Relaxed crystal structures

SrYNi4 (F-43m), relaxed in r2SCAN:
{"group": "F-43m", "cell": {"a": 7.229}, "sites": [["Y", "4a", 0, 0, 0], ["Ni", "16e", 0.6259, 0.6259, 0.6259], ["Sr", "4c", 0.25, 0.25, 0.25]]}

CaAcNi4 (F-43m), relaxed in r2SCAN:
{"group": "F-43m", "cell": {"a": 7.307}, "sites": [["Ac", "4a", 0, 0, 0], ["Ni", "16e", 0.624, 0.624, 0.624], ["Ca", "4c", 0.25, 0.25, 0.25]]}

BaNi4Ge (Cmmm), relaxed in r2SCAN:
{"group": "Cmmm", "cell": {"a": 5.45, "b": 8.603, "c": 3.937}, "sites": [["Ba", "2a", 0, 0, 0], ["Ni", "4i", 0, 0.3376, 0], ["Ni", "4f", 0.25, 0.25, 0.5], ["Ge", "2c", 0.5, 0, 0.5]]}

CaAcNi4 (P6/mmm), relaxed in r2SCAN:
{"group": "P6/mmm", "cell": {"a": 3.994, "c": 8.306}, "sites": [["Ac", "1a", 0, 0, 0], ["Ca", "1b", 0, 0, 0.5], ["Ni", "4h", "1/3", "2/3", 0.2568]]}

SrNi4Al (Cmmm), relaxed in r2SCAN:
{"group": "Cmmm", "cell": {"a": 5.166, "b": 8.716, "c": 3.933}, "sites": [["Sr", "2a", 0, 0, 0], ["Ni", "4i", 0, 0.3294, 0], ["Ni", "4f", 0.25, 0.25, 0.5], ["Al", "2c", 0.5, 0, 0.5]]}

CaAcNi4 (P63mc), relaxed in r2SCAN:
{"group": "P6_3mc", "cell": {"a": 5.179, "c": 8.504}, "sites": [["Ac", "2b", "1/3", "2/3", 0.063], ["Ca", "2b", "1/3", "2/3", 0.4349], ["Ni", "2a", 0, 0, -0.0043], ["Ni", "6c", 0.839, 0.161, 0.2486]]}

CaLaNi4 (P63mc), relaxed in r2SCAN:
{"group": "P6_3mc", "cell": {"a": 5.095, "c": 8.411}, "sites": [["La", "2b", "1/3", "2/3", 0.063], ["Ca", "2b", "1/3", "2/3", 0.4335], ["Ni", "2a", 0, 0, -0.0053], ["Ni", "6c", 0.8372, 0.1628, 0.2467]]}
